Relaxed structures from a DFT study of these cases:
- the reaction Zr(CH3)* + F* + CH4(g) → Zr(CH3)2* + HF(g) at a top Zr atom (originally bonded to 6 F) on amorphous ZrF4
- the reaction Zr(CH3)2* + 2 F* → Zr vacancy + ZrF2(CH3)2(g) at a top Zr atom (originally bonded to 6 F) on amorphous ZrF4
- the reaction Zr* + 4 F* → Zr vacancy + ZrF4(g) at a top Zr atom (originally bonded to 6 F) on amorphous ZrF4
- the reaction Zr* + 4 F* + 2 CH4(g) → Zr vacancy + ZrF2(CH3)2(g) + 2 HF(g) at a top Zr atom (originally bonded to 6 F) on amorphous ZrF4
- the reaction Zr(CH3)* + F* + Al(CH3)3(g) → Zr(CH3)2* + AlF(CH3)2(g) at a top Zr atom (originally bonded to 6 F) on amorphous ZrF4
- the reaction Zr* + 4 F* + 2 Al(CH3)3(g) → Zr vacancy + ZrF2(CH3)2(g) + 2 AlF(CH3)2(g) at a top Zr atom (originally bonded to 6 F) on amorphous ZrF4
- a top Zr atom (originally bonded to 6 F) carrying 1 CH3 (the surface has 1 F fewer) on amorphous ZrF4
- a top Zr atom (originally bonded to 6 F) carrying 2 CH3 (the surface has 2 F fewer) on amorphous ZrF4

They can include metastable forms and reference structures, such as a clean host or a free molecule. Learned potentials proposed many of the starting structures, and made any amorphous part.

A slab (C2F82H6Zr21), relaxed in r2SCAN+rVV10 with the first 29 atoms held:
111
Lattice="11.8 0 0 0 11.8 0 0 0 32.5" pbc="T T F"
F 5.17 3.667 6
F 0.532 4.225 6.299
F 5.885 0.834 6.603
F 3.021 1.759 6.646
F 0.841 9.251 6.901
F 9.832 0.775 7.142
Zr 4.769 2.257 7.186
F 8.232 7.753 7.41
F 10.081 3.403 7.685
F 5.358 6.38 7.696
F 0.776 6.566 7.722
Zr 11.765 4.638 8.037
F 10.121 5.927 7.964
F 6.467 2.883 8.49
F 3.026 7.664 8.563
Zr 1.106 8.451 8.568
F 0.235 2.608 8.72
F 3.941 3.478 8.74
F 10.767 8.273 8.673
F 2.725 10.107 8.707
Zr 10.246 1.605 8.767
F 4.37 0.72 8.857
F 1.751 4.505 8.991
F 11.655 0.06 9.06
Zr 8.93 7.241 9.077
F 4.989 9.115 9.229
Zr 4.928 7.051 9.395
F 8.822 0.213 9.552
F 8.221 5.291 9.582
F 6.932 7.45 9.729
F 8.904 2.829 9.791
F 8.544 9.285 9.764
Zr 4.125 10.9 9.959
F 6.296 10.952 10.037
F 11.158 4.884 10.095
F 5.76 5.199 10.1
F 3.414 5.932 10.139
F 0.651 9.701 10.095
Zr 7.028 3.527 10.336
F 0.812 7.111 10.258
Zr 3.123 3.926 10.57
F 2.23 11.67 10.556
F 10.871 1.409 10.849
F 2.179 2.31 10.862
F 5.015 3.035 10.897
F 9.993 7.072 10.883
F 7.046 1.676 11.01
F 10.282 10.586 11.145
Zr 8.098 10.822 11.08
Zr 0.277 11.546 11.117
F 3.525 9.532 11.376
F 1.443 4.758 11.491
F 4.976 7.499 11.48
F 4.47 0.274 11.597
Zr 11.652 6.078 11.805
F 7.634 4.081 12.181
F 2.492 7.261 12.337
F 8.29 9.225 12.327
F 8.887 0.354 12.381
F 3.85 4.65 12.364
F 10.046 5.056 12.54
F 0.799 10.22 12.548
F 6.574 11.084 12.492
F 0.692 0.996 12.701
F 11.654 7.881 12.769
F 8.052 6.646 13.039
Zr 3.931 8.307 13.115
F 0.509 5.519 13.6
F 6.03 8.407 13.574
F 4.406 10.27 13.611
Zr 5.197 0.46 13.684
F 5.022 2.513 13.659
F 3.126 0.717 13.837
F 9.179 2.598 13.87
F 10.545 10.832 13.923
F 2.593 3.099 14.046
Zr 8.399 4.727 14.119
F 6.154 4.922 14.056
F 7.125 1.086 14.162
F 4.313 6.645 14.216
F 2.326 8.931 14.262
Zr 7.948 8.321 14.353
Zr 9.156 0.587 14.518
Zr 4.173 4.451 14.451
F 9.976 8.399 14.533
Zr 0.192 9.319 14.485
F 8.179 10.475 14.558
Zr 1.362 1.492 14.732
F 1.164 11.198 14.862
F 11.09 1.173 15.001
F 10.194 4.87 15.075
F 0.451 3.282 15.225
F 2.548 5.36 15.264
F 8.18 6.447 15.335
F 0.619 7.448 15.309
F 5.131 0.084 15.512
F 7.769 3.784 15.62
Zr 0.364 5.371 15.842
F 7.081 8.627 15.993
F 4.619 3.71 16.11
F 8.795 0.676 16.345
F 11.477 9.7 16.253
F 2.158 1.402 16.418
H 10.163 7.012 16.897
H 2.162 3.803 17.389
C 10.873 6.322 17.363
C 1.373 4.523 17.618
H 10.297 5.557 17.896
H 11.459 6.881 18.097
H 1.826 5.359 18.166
H 0.652 4.05 18.292

A slab (C2F82H6Zr21), relaxed in r2SCAN+rVV10 with the first 29 atoms held:
111
Lattice="11.8 0 0 0 11.8 0 0 0 32.5" pbc="T T F"
F 5.17 3.667 6
F 0.532 4.225 6.299
F 5.885 0.834 6.603
F 3.021 1.759 6.646
F 0.841 9.251 6.901
F 9.832 0.775 7.142
Zr 4.769 2.257 7.186
F 8.232 7.753 7.41
F 10.081 3.403 7.685
F 5.358 6.38 7.696
F 0.776 6.566 7.722
Zr 11.765 4.638 8.037
F 10.121 5.927 7.964
F 6.467 2.883 8.49
F 3.026 7.664 8.563
Zr 1.106 8.451 8.568
F 0.235 2.608 8.72
F 3.941 3.478 8.74
F 10.767 8.273 8.673
F 2.725 10.107 8.707
Zr 10.246 1.605 8.767
F 4.37 0.72 8.857
F 1.751 4.505 8.991
F 11.655 0.06 9.06
Zr 8.93 7.241 9.077
F 4.989 9.115 9.229
Zr 4.928 7.051 9.395
F 8.822 0.213 9.552
F 8.221 5.291 9.582
F 6.929 7.454 9.742
F 8.907 2.827 9.793
F 8.545 9.29 9.772
Zr 4.12 10.897 9.961
F 6.294 10.957 10.044
F 11.179 4.894 10.093
F 5.762 5.203 10.1
F 3.412 5.923 10.12
F 0.644 9.7 10.097
F 0.806 7.113 10.247
Zr 7.031 3.533 10.342
Zr 3.123 3.918 10.565
F 2.228 11.66 10.556
F 2.179 2.298 10.817
F 10.872 1.402 10.855
F 5.019 3.029 10.882
F 9.998 7.059 10.874
F 7.048 1.682 11.018
Zr 8.096 10.833 11.077
Zr 0.275 11.54 11.115
F 10.269 10.586 11.161
F 3.506 9.521 11.373
F 1.452 4.746 11.497
F 4.925 7.481 11.493
F 4.461 0.253 11.609
Zr 11.677 6.092 11.815
F 7.645 4.141 12.169
F 3.886 4.663 12.339
F 2.406 7.27 12.283
F 8.228 9.24 12.332
F 8.87 0.39 12.363
F 10.096 5.02 12.516
F 6.56 11.072 12.504
F 0.778 10.213 12.556
F 0.746 0.992 12.677
F 11.589 7.891 12.773
F 8.128 6.714 13.047
Zr 3.85 8.268 13.118
F 5.038 2.473 13.571
F 0.594 5.559 13.612
F 5.941 8.305 13.616
F 4.368 10.212 13.619
Zr 5.216 0.419 13.687
F 3.167 0.661 13.89
F 9.187 2.704 13.888
F 2.617 3.032 13.875
F 10.534 10.919 13.901
F 7.127 1.15 14.136
F 6.158 4.93 14.052
Zr 8.434 4.862 14.107
F 4.136 6.563 14.21
F 2.223 8.837 14.296
Zr 4.209 4.348 14.409
Zr 7.863 8.416 14.379
Zr 9.156 0.679 14.494
F 9.878 8.52 14.521
Zr 0.102 9.355 14.488
F 8.16 10.579 14.535
Zr 1.396 1.491 14.708
F 11.113 1.276 14.933
F 1.151 11.211 14.859
F 10.177 5.403 14.986
F 0.612 3.327 15.244
F 0.263 7.469 15.326
F 2.582 5.035 15.421
F 7.957 6.577 15.351
F 5.222 0.002 15.506
F 7.907 3.957 15.671
Zr 0.457 5.392 15.856
F 4.727 3.51 16.003
F 7.007 8.835 16.002
F 11.406 9.801 16.248
F 8.835 0.762 16.328
F 2.21 1.436 16.391
H 10.34 3.707 17.034
H 2.244 7.064 17.19
C 11.046 4.439 17.437
C 1.478 6.371 17.557
H 10.474 5.199 17.981
H 11.699 3.936 18.158
H 1.969 5.626 18.192
H 0.773 6.935 18.175

A slab (C2F82H6Zr21), relaxed in r2SCAN+rVV10 with the first 29 atoms held:
111
Lattice="11.8 0 0 0 11.8 0 0 0 32.5" pbc="T T F"
F 5.17 3.667 6
F 0.532 4.225 6.299
F 5.885 0.834 6.603
F 3.021 1.759 6.646
F 0.841 9.251 6.901
F 9.832 0.775 7.142
Zr 4.769 2.257 7.186
F 8.232 7.753 7.41
F 10.081 3.403 7.685
F 5.358 6.38 7.696
F 0.776 6.566 7.722
Zr 11.765 4.638 8.037
F 10.121 5.927 7.964
F 6.467 2.883 8.49
F 3.026 7.664 8.563
Zr 1.106 8.451 8.568
F 0.235 2.608 8.72
F 3.941 3.478 8.74
F 10.767 8.273 8.673
F 2.725 10.107 8.707
Zr 10.246 1.605 8.767
F 4.37 0.72 8.857
F 1.751 4.505 8.991
F 11.655 0.06 9.06
Zr 8.93 7.241 9.077
F 4.989 9.115 9.229
Zr 4.928 7.051 9.395
F 8.822 0.213 9.552
F 8.221 5.291 9.582
F 6.93 7.468 9.721
F 8.896 2.819 9.786
F 8.558 9.289 9.768
Zr 4.131 10.896 9.953
F 6.308 10.949 10.037
F 11.127 4.901 10.07
F 5.796 5.23 10.099
F 0.646 9.7 10.09
F 3.446 5.897 10.192
F 0.807 7.108 10.233
Zr 7.032 3.544 10.334
Zr 3.079 3.897 10.584
F 2.247 11.641 10.583
F 2.136 2.269 10.803
F 10.875 1.406 10.853
F 5.007 3.117 10.932
F 9.971 7.074 10.885
F 7.011 1.697 11.022
Zr 8.106 10.825 11.08
Zr 0.284 11.546 11.134
F 10.28 10.592 11.162
F 1.379 4.734 11.439
F 3.569 9.547 11.399
F 4.97 7.492 11.483
F 4.512 0.294 11.572
Zr 11.643 6.103 11.773
F 7.731 4.109 12.136
F 2.469 7.296 12.246
F 8.262 9.233 12.328
F 8.866 0.379 12.376
F 10.11 5 12.526
F 0.808 10.181 12.538
F 6.561 11.049 12.503
F 3.57 4.353 12.553
F 0.682 0.955 12.732
F 11.584 7.906 12.736
F 8.162 6.706 13.029
Zr 3.894 8.273 13.122
F 0.614 5.645 13.54
Zr 5.214 0.442 13.649
F 3.119 0.77 13.647
F 5.984 8.366 13.588
F 5.137 2.519 13.655
F 4.363 10.253 13.658
F 9.212 2.656 13.895
F 6.235 4.912 13.919
F 10.58 10.889 13.898
Zr 8.451 4.84 14.08
F 4.258 6.543 14.138
F 7.128 1.062 14.178
F 2.268 8.767 14.31
Zr 7.898 8.398 14.373
Zr 9.21 0.645 14.506
F 9.908 8.481 14.525
Zr 0.141 9.301 14.477
F 8.21 10.538 14.543
F 0.756 3.292 14.624
Zr 4.344 4.351 14.571
Zr 1.462 1.39 14.798
F 1.268 11.111 14.816
F 11.15 1.222 15.001
F 10.201 5.372 14.997
F 3.143 2.724 15.084
F 2.56 5.123 15.208
F 7.975 6.541 15.328
F 0.279 7.425 15.325
F 4.988 0.19 15.49
F 7.897 3.923 15.629
Zr 0.48 5.268 15.702
F 7.026 8.797 15.994
F 11.443 9.788 16.224
F 8.83 0.738 16.327
F 5.038 4.377 16.303
H 10.576 3.207 16.629
F 1.617 1.225 16.652
C 11.274 3.896 17.111
H 2.111 6.92 17.262
C 1.384 6.142 17.517
H 0.209 3.307 17.671
H 10.709 4.487 17.84
H 1.889 5.379 18.117
H 0.603 6.597 18.136

A slab (C2F82H6Zr21), relaxed in r2SCAN+rVV10 with the first 29 atoms held:
111
Lattice="11.8 0 0 0 11.8 0 0 0 32.5" pbc="T T F"
F 5.17 3.667 6
F 0.532 4.225 6.299
F 5.885 0.834 6.603
F 3.021 1.759 6.646
F 0.841 9.251 6.901
F 9.832 0.775 7.142
Zr 4.769 2.257 7.186
F 8.232 7.753 7.41
F 10.081 3.403 7.685
F 5.358 6.38 7.696
F 0.776 6.566 7.722
Zr 11.765 4.638 8.037
F 10.121 5.927 7.964
F 6.467 2.883 8.49
F 3.026 7.664 8.563
Zr 1.106 8.451 8.568
F 0.235 2.608 8.72
F 3.941 3.478 8.74
F 10.767 8.273 8.673
F 2.725 10.107 8.707
Zr 10.246 1.605 8.767
F 4.37 0.72 8.857
F 1.751 4.505 8.991
F 11.655 0.06 9.06
Zr 8.93 7.241 9.077
F 4.989 9.115 9.229
Zr 4.928 7.051 9.395
F 8.822 0.213 9.552
F 8.221 5.291 9.582
F 6.932 7.447 9.732
F 8.899 2.827 9.778
F 8.54 9.283 9.814
Zr 4.119 10.892 9.974
F 11.184 4.904 10.112
F 5.757 5.187 10.088
F 3.425 5.909 10.134
F 0.634 9.706 10.082
F 6.298 10.955 10.062
Zr 7.016 3.519 10.308
F 0.846 7.13 10.256
Zr 3.134 3.907 10.609
F 2.246 11.645 10.569
F 2.148 2.299 10.677
F 10.863 1.419 10.853
F 5.018 2.999 10.895
F 10.019 7.065 10.875
F 7.066 1.684 11.035
Zr 8.102 10.852 11.097
Zr 0.287 11.563 11.121
F 10.259 10.63 11.178
F 3.536 9.484 11.371
F 1.481 4.796 11.514
F 4.977 7.46 11.492
F 4.455 0.236 11.643
Zr 11.704 6.121 11.792
F 7.703 4.204 12.056
F 2.425 7.207 12.332
F 8.868 0.417 12.415
F 3.969 4.634 12.403
F 8.302 9.282 12.39
F 10.037 5.056 12.522
F 0.716 10.192 12.53
F 6.577 11.079 12.52
F 0.788 0.966 12.659
F 11.621 7.891 12.78
F 8.127 6.72 12.976
Zr 3.904 8.193 13.132
F 2.291 3.081 13.445
F 0.378 5.528 13.619
F 6.033 8.328 13.638
F 4.413 10.169 13.615
Zr 5.159 0.355 13.742
F 4.947 2.422 13.726
Zr 8.464 4.868 13.939
F 3.13 0.643 13.958
F 10.47 10.833 14.013
F 8.84 2.787 14.108
F 4.304 6.516 14.14
F 7.073 1.044 14.241
F 6.56 4.539 14.234
F 2.302 8.893 14.244
Zr 7.937 8.382 14.397
Zr 9.116 0.608 14.538
Zr 3.89 4.181 14.497
Zr 0.181 9.355 14.508
F 10.995 1.381 14.593
F 9.956 8.397 14.569
F 8.126 10.507 14.635
Zr 1.381 1.576 14.76
F 1.106 11.202 14.773
F 2.372 5.299 15.142
F 10.064 4.806 15.184
F 0.458 3.369 15.262
F 8.131 6.43 15.281
F 0.578 7.453 15.326
F 3.083 2.646 15.618
F 5.159 11.717 15.561
Zr 0.256 5.42 15.881
F 4.841 4.491 16.087
F 7.154 8.634 16.081
F 11.498 9.706 16.288
F 8.939 0.736 16.392
F 1.242 1.171 16.585
H 10.012 7.045 16.914
C 10.743 6.382 17.386
H 2.128 3.988 17.465
C 1.341 4.716 17.667
H 10.189 5.628 17.957
H 1.795 5.598 18.137
H 11.322 6.981 18.096
H 0.643 4.286 18.392
